Relaxed structures from a DFT study of the Σ3 (110)/(114)[1-10] asymmetric tilt grain boundary in L12 Al3Sc

They can include metastable forms and reference structures, such as a clean host or a free molecule. Learned potentials proposed many of the starting structures, and made any amorphous part.

One form of the boundary (99 Al and 33 Sc atoms), relaxed in r2SCAN:
132
Lattice="5.7793 0 0 0 12.2598 -0.0009 2.8897 0.7281 31.9963" pbc="T T T"
Al 0 0 0
Sc 2.89 0 0
Al 0 4.096 0.005
Sc 2.89 4.103 0.013
Al 1.442 2.059 1.44
Al 4.337 2.059 1.44
Al 1.444 10.2 1.432
Al 4.336 10.2 1.432
Al 1.444 6.133 1.466
Al 4.335 6.133 1.466
Al 2.89 12.265 2.846
Al 2.89 4.105 2.936
Sc 5.779 4.112 2.929
Al 2.89 8.154 2.908
Sc 5.779 8.158 2.914
Sc 5.779 12.257 2.858
Al 1.446 2.045 4.292
Al 4.333 2.045 4.292
Al 1.442 10.203 4.303
Al 4.337 10.203 4.303
Al 1.444 6.15 4.416
Al 4.335 6.15 4.416
Sc 2.89 12.19 5.676
Al 5.779 12.207 5.718
Sc 2.89 8.242 5.842
Al 5.779 8.241 5.824
Sc 2.89 4.111 5.889
Al 5.779 4.13 5.924
Al 1.417 1.864 6.991
Al 4.362 1.864 6.991
Al 1.369 6.265 7.277
Al 4.411 6.265 7.277
Al 1.445 10.33 7.26
Al 4.335 10.33 7.26
Al 1.421 3.867 8.469
Al 4.358 3.867 8.469
Al 2.89 12.415 8.646
Sc 5.779 8.394 8.743
Sc 5.779 12.423 8.737
Al 2.89 8.499 8.786
Sc 2.89 5.843 9.776
Al 5.779 5.792 9.802
Al 1.512 10.471 10.155
Al 4.267 10.471 10.155
Al 2.89 3.095 10.735
Sc 5.779 3.061 10.77
Al 1.444 7.842 11.184
Al 4.336 7.842 11.184
Sc 2.89 0.345 11.577
Al 5.779 0.365 11.698
Al 1.451 5.117 12.18
Al 4.328 5.117 12.18
Al 2.89 9.902 12.594
Sc 5.779 9.882 12.601
Al 1.456 2.381 13.11
Al 4.324 2.381 13.11
Sc 2.89 7.182 13.586
Al 5.779 7.17 13.597
Al 1.456 11.934 14.038
Al 4.324 11.934 14.038
Al 2.89 4.446 14.57
Sc 5.779 4.436 14.566
Al 1.443 9.222 15.024
Al 4.336 9.222 15.024
Sc 2.89 1.717 15.532
Al 5.779 1.723 15.515
Al 1.445 6.493 15.998
Al 4.335 6.493 15.998
Al 2.89 11.262 16.481
Sc 5.779 11.268 16.464
Al 4.333 3.763 16.973
Al 7.226 3.763 16.973
Sc 2.89 8.55 17.431
Al 5.779 8.54 17.427
Al 4.346 1.052 17.958
Al 7.213 1.052 17.958
Al 2.89 5.816 18.4
Sc 5.779 5.803 18.41
Al 4.345 10.605 18.887
Al 7.213 10.605 18.887
Sc 2.89 3.103 19.395
Al 5.779 3.084 19.403
Al 4.341 7.868 19.817
Al 7.218 7.868 19.817
Al 2.89 12.62 20.298
Sc 5.779 12.64 20.419
Al 4.333 5.143 20.812
Al 7.226 5.143 20.812
Sc 2.89 9.924 21.227
Al 5.779 9.891 21.262
Al 4.402 2.514 21.841
Al 7.157 2.514 21.841
Sc 5.779 7.143 22.22
Al 2.89 7.194 22.195
Al 5.779 4.486 23.21
Sc 2.89 0.563 23.26
Sc 2.89 4.591 23.253
Al 5.779 0.57 23.35
Al 4.311 9.118 23.527
Al 7.248 9.118 23.527
Al 4.334 2.656 24.736
Al 7.224 2.656 24.736
Al 4.258 6.721 24.719
Al 7.3 6.721 24.719
Al 4.307 11.121 25.005
Al 7.252 11.121 25.005
Al 2.89 8.855 26.072
Sc 5.779 8.874 26.107
Al 2.89 4.745 26.172
Sc 5.779 4.744 26.154
Al 2.89 0.778 26.278
Sc 5.779 0.795 26.32
Al 4.334 6.836 27.581
Al 7.225 6.836 27.581
Al 4.332 2.783 27.693
Al 7.227 2.783 27.693
Al 4.336 10.941 27.705
Al 7.223 10.941 27.705
Sc 2.89 0.728 29.138
Sc 2.89 4.828 29.083
Al 5.779 4.831 29.089
Sc 2.89 8.873 29.068
Al 5.779 8.88 29.06
Al 5.779 0.721 29.15
Al 4.334 6.853 30.531
Al 7.225 6.853 30.531
Al 4.333 2.786 30.565
Al 7.225 2.786 30.565
Al 4.332 10.926 30.557
Al 7.227 10.926 30.557
Al 2.89 8.889 31.991
Sc 5.779 8.882 31.984

One form of the boundary (150 Al and 50 Sc atoms), relaxed in r2SCAN:
200
Lattice="11.5587 0 -0.0001 0 12.2598 0.0047 0.0152 6.1235 24.7042" pbc="T T T"
Al 0 6.13 0
Al 5.779 6.13 0
Al 8.678 6.131 0.005
Al 8.669 2.047 0.061
Al 0.002 2.056 0.056
Al 2.886 2.057 0.052
Al 5.785 2.05 0.058
Sc 10.117 8.146 1.407
Al 1.445 8.163 1.362
Sc 4.331 8.154 1.364
Al 7.224 8.154 1.371
Al 1.447 12.284 1.444
Al 7.226 12.267 1.445
Al 1.449 4.088 1.532
Sc 4.337 4.099 1.511
Sc 10.118 4.092 1.524
Sc 4.332 12.273 1.464
Sc 10.117 12.263 1.464
Al 7.225 4.088 1.558
Al 0.001 10.206 2.821
Al 2.897 10.205 2.816
Al 5.769 10.203 2.805
Al 8.687 10.204 2.808
Al 0.017 6.118 2.931
Al 2.889 6.124 2.909
Al 8.679 6.11 2.947
Al 2.895 2.077 2.974
Al 5.779 2.066 2.987
Al 8.675 2.058 2.984
Al 11.559 2.076 2.982
Al 5.77 6.12 3.007
Sc 1.444 8.19 4.195
Al 4.313 8.157 4.213
Sc 7.262 8.212 4.169
Al 10.147 8.112 4.266
Sc 1.453 12.227 4.305
Al 4.339 12.212 4.319
Sc 7.231 12.176 4.312
Al 10.124 12.227 4.319
Sc 7.241 4.128 4.555
Al 10.131 4.134 4.611
Sc 1.46 4.181 4.555
Al 4.374 4.165 4.639
Al 5.713 9.991 5.648
Al 2.935 10.066 5.649
Al 8.755 10.057 5.644
Al 11.511 10.067 5.644
Al 5.767 1.918 5.824
Al 2.944 1.991 5.833
Al 8.704 1.973 5.836
Al 11.54 1.984 5.827
Sc 5.759 6.685 6.213
Al 0.016 6.972 6.371
Al 8.712 7.042 6.375
Al 2.844 7.076 6.43
Sc 4.338 11.991 7.151
Sc 10.125 12.025 7.151
Al 1.455 12.11 7.189
Al 7.232 12.087 7.192
Al 0.068 4.363 7.316
Al 2.919 4.412 7.287
Al 8.617 4.402 7.303
Al 5.843 4.18 7.426
Al 4.343 9.136 7.937
Sc 1.434 9.212 7.984
Sc 7.24 9.191 7.969
Al 10.121 9.199 7.979
Al 0.04 14.035 8.566
Al 2.891 14.026 8.568
Al 5.812 13.988 8.589
Al 8.658 14.031 8.565
Al 1.433 6.447 8.871
Sc 4.312 6.438 8.92
Al 7.214 6.423 8.858
Sc 10.126 6.457 8.875
Al 2.896 11.241 9.5
Al 5.78 11.216 9.499
Al 8.68 11.24 9.499
Al 11.563 11.249 9.503
Al 4.349 3.729 9.913
Al 10.129 3.755 9.879
Sc 1.466 3.785 9.951
Sc 7.245 3.753 9.993
Al 2.894 8.515 10.382
Al 5.787 8.506 10.382
Al 8.668 8.504 10.38
Al 11.563 8.511 10.385
Al 1.454 13.293 10.936
Al 7.236 13.285 10.941
Sc 10.125 13.288 10.943
Sc 4.34 13.267 10.954
Al 2.893 5.808 11.345
Al 5.79 5.803 11.333
Al 8.687 5.803 11.328
Al 11.561 5.804 11.331
Al 4.343 10.544 11.899
Sc 1.455 10.563 11.888
Sc 7.23 10.561 11.887
Al 10.122 10.555 11.894
Al 2.89 3.068 12.345
Al 0.008 3.066 12.351
Al 5.787 3.066 12.351
Al 8.684 3.065 12.352
Al 1.451 7.838 12.808
Sc 4.344 7.832 12.815
Al 7.231 7.849 12.803
Sc 10.119 7.83 12.814
Al 0.012 12.589 13.371
Al 2.887 12.59 13.374
Al 5.783 12.59 13.369
Al 8.681 12.585 13.357
Sc 7.234 5.126 13.748
Sc 1.449 5.105 13.759
Al 4.338 5.108 13.761
Al 10.12 5.1 13.766
Al 0.011 9.881 14.317
Al 2.906 9.888 14.322
Al 5.787 9.886 14.32
Al 8.68 9.878 14.32
Sc 4.329 14.639 14.709
Al 1.445 14.637 14.823
Sc 10.107 14.608 14.751
Al 7.224 14.663 14.789
Al 0.011 7.144 15.199
Al 2.894 7.153 15.203
Al 5.793 7.177 15.203
Al 8.678 7.152 15.202
Sc 1.447 11.936 15.827
Al 10.141 11.946 15.831
Al 4.36 11.97 15.844
Sc 7.261 11.955 15.782
Al 2.916 4.362 16.137
Al 5.762 4.405 16.113
Al 8.682 4.366 16.133
Al 11.534 4.357 16.135
Al 1.453 9.194 16.723
Sc 4.334 9.202 16.733
Sc 10.14 9.181 16.717
Al 7.231 9.256 16.764
Al 5.73 14.213 17.276
Al 2.957 13.991 17.399
Al 8.655 13.98 17.415
Al 11.506 14.03 17.386
Al 4.342 6.306 17.51
Al 10.119 6.282 17.513
Sc 1.449 6.368 17.551
Sc 7.236 6.401 17.551
Al 8.73 11.317 18.272
Al 2.862 11.351 18.326
Al 11.558 11.42 18.331
Sc 5.815 11.708 18.489
Al 0.034 16.408 18.874
Al 2.87 16.42 18.866
Al 8.63 16.402 18.869
Al 5.807 16.474 18.878
Al 0.063 8.326 19.058
Al 2.818 8.335 19.057
Al 8.639 8.327 19.053
Al 5.861 8.401 19.054
Al 7.2 14.228 20.063
Sc 10.113 14.211 20.147
Al 1.443 14.259 20.091
Sc 4.333 14.265 20.147
Al 1.45 6.166 20.383
Sc 4.343 6.217 20.389
Al 7.235 6.181 20.382
Sc 10.12 6.166 20.397
Al 1.427 10.281 20.435
Sc 4.311 10.181 20.533
Al 7.261 10.236 20.489
Sc 10.129 10.203 20.507
Al 5.804 12.273 21.695
Al 0.015 16.316 21.72
Al 2.899 16.335 21.718
Al 5.795 16.327 21.714
Al 8.679 16.315 21.728
Al 2.895 12.282 21.754
Al 8.685 12.269 21.793
Al 11.557 12.274 21.771
Al 0.014 8.187 21.881
Al 2.886 8.189 21.893
Al 5.804 8.19 21.897
Al 8.677 8.188 21.886
Al 4.349 14.304 23.144
Sc 1.456 6.13 23.238
Sc 7.242 6.12 23.238
Sc 1.456 14.3 23.178
Sc 7.237 14.294 23.191
Al 10.125 14.305 23.17
Al 4.348 6.126 23.257
Al 10.126 6.109 23.258
Sc 1.456 10.246 23.295
Al 4.35 10.239 23.331
Sc 7.242 10.239 23.338
Al 10.129 10.23 23.339
Al 2.904 16.345 24.641
Al 5.789 16.343 24.644
Al 8.688 16.336 24.65
Al 11.572 16.337 24.645
Al 2.896 12.262 24.697

One form of the boundary (162 Al and 54 Sc atoms), relaxed in r2SCAN:
216
Lattice="11.5587 0 0.0025 0 12.2598 0.0014 5.6377 -3.1792 26.6878" pbc="T T T"
Al 0 0 0
Al 2.882 0.001 0.002
Al 5.779 0 0
Al 0.006 4.068 0.019
Al 2.879 4.074 0.022
Al 5.79 4.076 0.02
Al 8.669 4.073 0.024
Al 1.442 6.135 1.419
Sc 4.332 6.112 1.439
Al 7.226 6.134 1.41
Sc 10.116 6.108 1.439
Al 1.439 10.236 1.443
Sc 4.322 10.226 1.447
Al 7.223 10.221 1.431
Al 1.444 2.042 1.51
Sc 4.339 2.041 1.458
Al 7.235 2.032 1.484
Sc 10.114 2.039 1.483
Sc 10.117 10.24 1.464
Al 5.759 8.169 2.848
Al 8.681 8.165 2.849
Al 5.784 0.003 2.906
Al 8.682 0.021 2.948
Al 2.888 4.074 2.927
Al 5.794 4.07 2.903
Al 8.668 4.079 2.932
Al 11.562 4.075 2.934
Al 2.884 8.176 2.855
Al 11.548 8.176 2.859
Al 2.899 0.049 2.966
Al 11.567 0.057 2.98
Sc 7.205 6.146 4.238
Sc 1.438 6.139 4.251
Al 4.314 6.084 4.295
Al 10.1 6.068 4.31
Sc 1.449 10.219 4.327
Al 4.329 10.23 4.312
Sc 7.229 10.159 4.303
Al 10.115 10.216 4.326
Al 4.38 2.049 4.394
Sc 7.252 2.096 4.444
Al 10.123 2.112 4.576
Sc 1.456 2.189 4.582
Al 5.812 -0.086 5.74
Al 8.729 8.045 5.668
Al 2.932 8.068 5.666
Al 5.683 8.052 5.674
Al 11.485 8.055 5.668
Al 8.682 -0.007 5.816
Al 11.528 0.005 5.832
Al 2.961 0.071 5.861
Al 2.882 4.927 6.423
Al 11.534 5.027 6.453
Al 8.612 5.062 6.469
Al 5.713 5.282 6.537
Sc 5.523 2.401 7.122
Sc 4.295 10.07 7.153
Al 7.192 10.139 7.194
Sc 10.077 10.063 7.156
Al 12.971 10.159 7.201
Al 8.534 2.423 7.331
Al 11.463 2.403 7.35
Al 2.607 2.403 7.493
Sc 12.975 7.229 7.999
Al 4.296 7.289 8.031
Sc 7.204 7.306 8.026
Al 10.085 7.256 8.017
Al 2.805 -0.174 8.609
Al 5.763 -0.184 8.577
Al 8.585 -0.16 8.565
Al 11.522 -0.173 8.579
Al 7.136 4.485 8.861
Sc 10.044 4.534 8.921
Al 12.911 4.49 8.943
Sc 4.234 4.563 8.955
Al 2.831 9.307 9.518
Al 5.722 9.32 9.514
Al 8.627 9.316 9.517
Al 11.507 9.302 9.515
Al 4.257 1.83 9.881
Al 10.034 1.823 9.887
Sc 7.148 1.841 9.989
Sc 12.899 1.823 10.039
Al 2.822 6.58 10.432
Al 5.731 6.577 10.423
Al 8.613 6.576 10.42
Al 11.501 6.572 10.418
Al 7.16 -0.896 10.942
Sc 10.05 -0.896 10.943
Sc 4.266 -0.91 10.956
Al 12.934 -0.909 10.96
Al 2.818 3.864 11.393
Al 5.709 3.878 11.38
Al 8.593 3.876 11.37
Al 11.476 3.873 11.383
Al 4.274 8.619 11.902
Sc 7.168 8.626 11.888
Al 10.052 8.617 11.902
Sc 12.941 8.62 11.901
Al 2.818 1.138 12.389
Al 5.703 1.147 12.376
Al 8.595 1.142 12.382
Al 11.473 1.14 12.396
Sc 4.273 5.896 12.865
Al 7.163 5.904 12.852
Sc 10.049 5.891 12.865
Al 12.935 5.9 12.851
Al 2.822 -1.588 13.343
Al 5.715 -1.586 13.341
Al 8.601 -1.588 13.343
Al 11.487 -1.591 13.345
Al 4.267 3.184 13.836
Sc 7.154 3.193 13.822
Al 10.04 3.179 13.835
Sc 12.929 3.188 13.822
Al 5.73 7.943 14.291
Al 8.607 7.942 14.305
Al 11.499 7.937 14.311
Al 14.384 7.946 14.298
Sc 4.261 0.463 14.786
Al 7.151 0.467 14.785
Sc 10.034 0.458 14.799
Al 12.928 0.465 14.785
Al 5.727 5.211 15.304
Al 8.609 5.207 15.317
Al 11.494 5.206 15.307
Al 14.385 5.22 15.294
Al 4.269 9.993 15.727
Sc 7.152 9.98 15.744
Al 10.042 9.98 15.745
Sc 12.936 9.993 15.731
Al 5.702 2.512 16.269
Al 8.589 2.508 16.267
Al 11.471 2.506 16.264
Al 14.38 2.504 16.255
Sc 4.303 7.26 16.648
Sc 10.054 7.242 16.698
Al 7.169 7.26 16.8
Al 12.945 7.254 16.806
Al 5.696 -0.218 17.172
Al 8.575 -0.233 17.17
Al 11.48 -0.236 17.173
Al 14.372 -0.223 17.169
Sc 12.968 4.521 17.732
Al 4.292 4.593 17.744
Sc 7.158 4.55 17.766
Al 10.066 4.599 17.826
Al 8.618 9.244 18.122
Al 5.68 9.256 18.108
Al 11.44 9.267 18.11
Al 14.398 9.257 18.078
Al 7.117 1.828 18.67
Sc 9.999 1.778 18.661
Al 12.906 1.795 18.656
Sc 4.228 1.855 18.688
Al 14.596 6.681 19.194
Al 5.739 6.68 19.337
Al 8.668 6.661 19.356
Al 4.231 -1.075 19.485
Al 10.01 -1.056 19.493
Sc 7.125 -0.98 19.531
Sc 12.907 -0.986 19.534
Sc 11.68 6.683 19.565
Al 11.489 3.802 20.15
Al 8.59 4.021 20.218
Al 5.668 4.057 20.234
Al 14.32 4.156 20.264
Al 14.241 9.013 20.826
Al 5.674 9.079 20.855
Al 8.521 9.09 20.871
Al 11.39 9.17 20.947
Al 5.718 1.028 21.019
Al 8.473 1.038 21.019
Al 11.52 1.031 21.013
Al 14.27 1.015 21.021
Sc 15.746 6.895 22.105
Al 7.079 6.972 22.111
Sc 9.95 6.987 22.243
Al 12.822 7.035 22.293
Al 7.087 -1.132 22.361
Sc 9.973 -1.075 22.384
Al 12.873 -1.146 22.375
Sc 15.753 -1.135 22.36
Sc 9.997 2.937 22.449
Sc 15.764 2.945 22.436
Al 7.103 3.016 22.377
Al 12.888 3 22.392
Al 5.635 9.026 23.707
Al 14.303 9.035 23.721
Al 8.52 9.062 23.739
Al 5.654 0.908 23.828
Al 8.522 0.919 23.838
Al 11.443 0.914 23.839
Al 14.319 0.907 23.832
Al 5.64 5.009 23.753
Al 8.535 5.005 23.755
Al 11.408 5.013 23.784
Al 14.314 5.01 23.76
Al 11.418 9.081 23.781
Sc 7.085 -1.157 25.223
Al 15.764 -1.153 25.244
Sc 12.881 -1.143 25.24
Sc 7.086 2.976 25.248
Sc 12.87 2.972 25.248
Sc 7.088 7.044 25.204
Sc 12.864 7.043 25.229
Al 15.758 7.042 25.176
Al 9.967 7.052 25.203
Al 9.979 -1.138 25.256
Al 9.977 2.949 25.277
Al 15.76 2.949 25.268
Al 14.32 -3.178 26.684
Al 5.638 5.016 26.665
Al 8.533 5.011 26.663
Al 11.412 5.007 26.667
Al 14.324 5.01 26.665

One form of the boundary (99 Al and 33 Sc atoms), relaxed in r2SCAN:
132
Lattice="5.7793 0 0 0 12.2598 0.0003 -2.8897 0.7276 32.1757" pbc="T T T"
Al 0 0 0
Al 2.89 0 0
Al 0 4.107 0.004
Al 2.89 4.107 0.004
Al 1.445 2.058 1.43
Sc 4.335 2.062 1.428
Al 1.445 10.201 1.444
Sc 4.335 10.189 1.438
Al 1.445 6.131 1.474
Sc 4.335 6.139 1.471
Al 0.003 12.248 2.839
Al 2.887 12.248 2.839
Al 0.001 4.118 2.917
Al 2.889 4.118 2.917
Al 0.004 8.155 2.925
Al 2.886 8.155 2.925
Sc 1.445 2.051 4.281
Al 4.335 2.086 4.255
Sc 1.445 10.182 4.326
Al 4.335 10.165 4.335
Al 4.335 6.144 4.427
Sc 1.445 6.151 4.448
Al -0.04 12.199 5.608
Al 2.929 12.199 5.608
Al -0.033 4.078 5.858
Al 2.923 4.078 5.858
Al 0 8.268 5.889
Al 2.889 8.268 5.889
Al 1.445 1.589 7.001
Sc 4.335 1.886 7.017
Sc 4.335 6.264 7.342
Al 1.445 10.412 7.311
Al 1.445 6.415 7.395
Sc 4.335 10.418 7.357
Sc 1.445 3.782 8.477
Al 4.335 3.881 8.79
Al 0.069 8.404 8.758
Al 2.821 8.404 8.758
Al 0.013 0.407 8.958
Al 2.877 0.407 8.958
Al 0.027 5.842 9.84
Al 2.863 5.842 9.84
Sc 1.445 10.511 10.25
Al 4.335 10.657 10.312
Al 0.007 2.96 10.83
Al 2.883 2.96 10.83
Sc 4.335 7.871 11.235
Al 1.445 7.856 11.258
Al -0.014 0.36 11.723
Al 2.904 0.36 11.723
Al 4.335 5.103 12.214
Sc 1.445 5.137 12.25
Al -0.001 9.896 12.693
Al 2.89 9.896 12.693
Al 1.445 2.405 13.222
Sc 4.335 2.404 13.236
Al -0.008 7.172 13.672
Al 2.898 7.172 13.672
Sc 1.445 11.93 14.145
Al 4.335 11.939 14.125
Al -0.002 4.457 14.653
Al 2.891 4.457 14.653
Al 1.445 9.209 15.11
Sc 4.335 9.227 15.104
Al 0 1.72 15.614
Al 2.89 1.72 15.614
Al -1.445 6.494 16.088
Sc 1.445 6.494 16.088
Al 0 11.268 16.561
Al 2.89 11.268 16.561
Sc -1.445 3.762 17.071
Al 1.445 3.779 17.066
Al -0.002 8.531 17.522
Al 2.891 8.531 17.522
Sc 1.445 1.058 18.03
Al -1.445 1.049 18.051
Al -0.008 5.816 18.503
Al 2.898 5.816 18.503
Sc -1.445 10.584 18.94
Al 1.445 10.583 18.953
Al -0.001 3.092 19.482
Al 2.89 3.092 19.482
Sc 1.445 7.851 19.925
Al -1.445 7.885 19.961
Al -0.014 12.628 20.453
Al 2.904 12.628 20.453
Sc -1.445 5.117 20.941
Al 1.445 5.132 20.918
Al 0.007 10.028 21.345
Al 2.883 10.028 21.345
Al -1.445 2.331 21.864
Sc 1.445 2.477 21.926
Al 0.027 7.147 22.336
Al 2.863 7.147 22.336
Al 0.013 12.582 23.218
Al 2.877 12.582 23.218
Al 0.069 4.584 23.418
Al 2.821 4.584 23.418
Al -1.445 9.108 23.385
Sc 1.445 9.206 23.698
Sc -1.445 2.57 24.818
Al 1.445 6.573 24.78
Sc -1.445 6.724 24.834
Al 1.445 2.576 24.865
Sc -1.445 11.102 25.158
Al 1.445 11.399 25.174
Al 0 4.72 26.286
Al 2.889 4.72 26.286
Al -0.033 8.91 26.317
Al 2.923 8.91 26.317
Al -0.04 0.79 26.568
Al 2.929 0.79 26.568
Al -1.445 6.844 27.749
Sc 1.445 6.837 27.728
Al -1.445 2.824 27.841
Sc 1.445 2.806 27.85
Al -1.445 10.902 27.921
Sc 1.445 10.938 27.894
Al 0.003 0.74 29.337
Al 2.887 0.74 29.337
Al 0.004 4.834 29.251
Al 2.886 4.834 29.251
Al 0.001 8.87 29.259
Al 2.889 8.87 29.259
Sc -1.445 2.799 30.738
Al 1.445 2.787 30.732
Sc -1.445 6.849 30.705
Al 1.445 6.857 30.701
Sc -1.445 10.926 30.747
Al 1.445 10.93 30.745
Al -2.889 8.881 32.172
Al 0 8.881 32.172

One form of the boundary (84 Al and 28 Sc atoms), relaxed in r2SCAN:
112
Lattice="5.7793 0 0 0 12.2598 -0.0064 0 2.1125 27.1755" pbc="T T T"
Al 0 0 0
Sc 2.89 0 0
Al 0 4.062 0.073
Sc 2.89 4.078 0.061
Al 1.447 6.128 1.428
Al 4.333 6.128 1.428
Al 1.442 10.216 1.37
Al 4.337 10.216 1.37
Al 1.448 2.055 1.536
Al 4.331 2.055 1.536
Sc 0 8.115 2.777
Al 2.89 8.125 2.818
Sc 0 4.158 2.97
Al 2.89 4.158 2.951
Sc 0 12.276 2.978
Al 2.89 12.302 3.025
Al 1.474 10.044 4.082
Al 4.306 10.044 4.082
Al 1.523 2.175 4.388
Al 4.257 2.175 4.388
Al 1.444 6.255 4.374
Al 4.335 6.255 4.374
Al 1.469 12.038 5.573
Al 4.31 12.038 5.573
Al 0 8.343 5.752
Sc 2.89 8.352 5.842
Sc 2.89 4.312 5.854
Al 0 4.421 5.902
Al 2.89 1.707 6.906
Sc 0 1.758 6.882
Al 1.378 6.393 7.263
Al 4.401 6.393 7.263
Al 0 11.268 7.838
Sc 2.89 11.239 7.877
Al 1.446 3.76 8.293
Al 4.333 3.76 8.293
Sc 0 8.522 8.688
Al 2.89 8.542 8.804
Al 1.438 1.036 9.284
Al 4.342 1.036 9.284
Al 0 5.819 9.705
Sc 2.89 5.799 9.71
Al 1.435 10.557 10.214
Al 4.344 10.557 10.214
Sc 0 3.099 10.697
Al 2.89 3.089 10.703
Al 1.438 7.849 11.148
Al 4.341 7.849 11.148
Al 0 12.624 11.675
Sc 2.89 12.618 11.668
Al 1.449 5.139 12.138
Al 4.33 5.139 12.138
Sc 0 9.891 12.626
Al 2.89 9.896 12.617
Al 1.443 2.414 13.111
Al 4.336 2.414 13.111
Al 0 7.179 13.588
Sc 2.89 7.179 13.588
Al 1.443 11.944 14.066
Al 4.336 11.944 14.066
Sc 0 4.467 14.551
Al 2.89 4.462 14.559
Al 1.449 9.219 15.039
Al 4.33 9.219 15.039
Al 0 1.734 15.502
Sc 2.89 1.74 15.508
Al 1.438 6.509 16.029
Al 4.341 6.509 16.029
Sc 0 11.259 16.48
Al 2.89 11.269 16.473
Al 1.435 3.801 16.962
Al 4.344 3.801 16.962
Al 0 8.539 17.472
Sc 2.89 8.559 17.467
Al 1.438 13.322 17.892
Al 4.342 13.322 17.892
Al 2.89 5.816 18.373
Sc 0 5.836 18.489
Al 1.446 10.598 18.883
Al 4.333 10.598 18.883
Al 0 3.09 19.339
Sc 2.89 3.119 19.299
Al 1.378 7.965 19.914
Al 4.401 7.965 19.914
Sc 0 12.6 20.295
Al 2.89 12.651 20.271
Sc 2.89 6.006 21.335
Al 0 9.937 21.274
Sc 2.89 10.046 21.322
Al 0 6.015 21.425
Al 1.469 2.32 21.603
Al 4.31 2.32 21.603
Al 1.444 8.103 22.802
Al 4.335 8.103 22.802
Al 1.523 12.183 22.788
Al 4.257 12.183 22.788
Al 1.474 4.314 23.095
Al 4.306 4.314 23.095
Sc 0 2.082 24.198
Al 2.89 2.056 24.152
Sc 0 10.2 24.206
Al 2.89 10.2 24.226
Sc 0 6.243 24.399
Al 2.89 6.233 24.359
Al 1.448 12.303 25.64
Al 4.331 12.303 25.64
Al 1.447 8.23 25.749
Al 4.333 8.23 25.749
Al 1.442 4.142 25.807
Al 4.337 4.142 25.807
Al 0 10.296 27.104
Sc 2.89 10.28 27.115
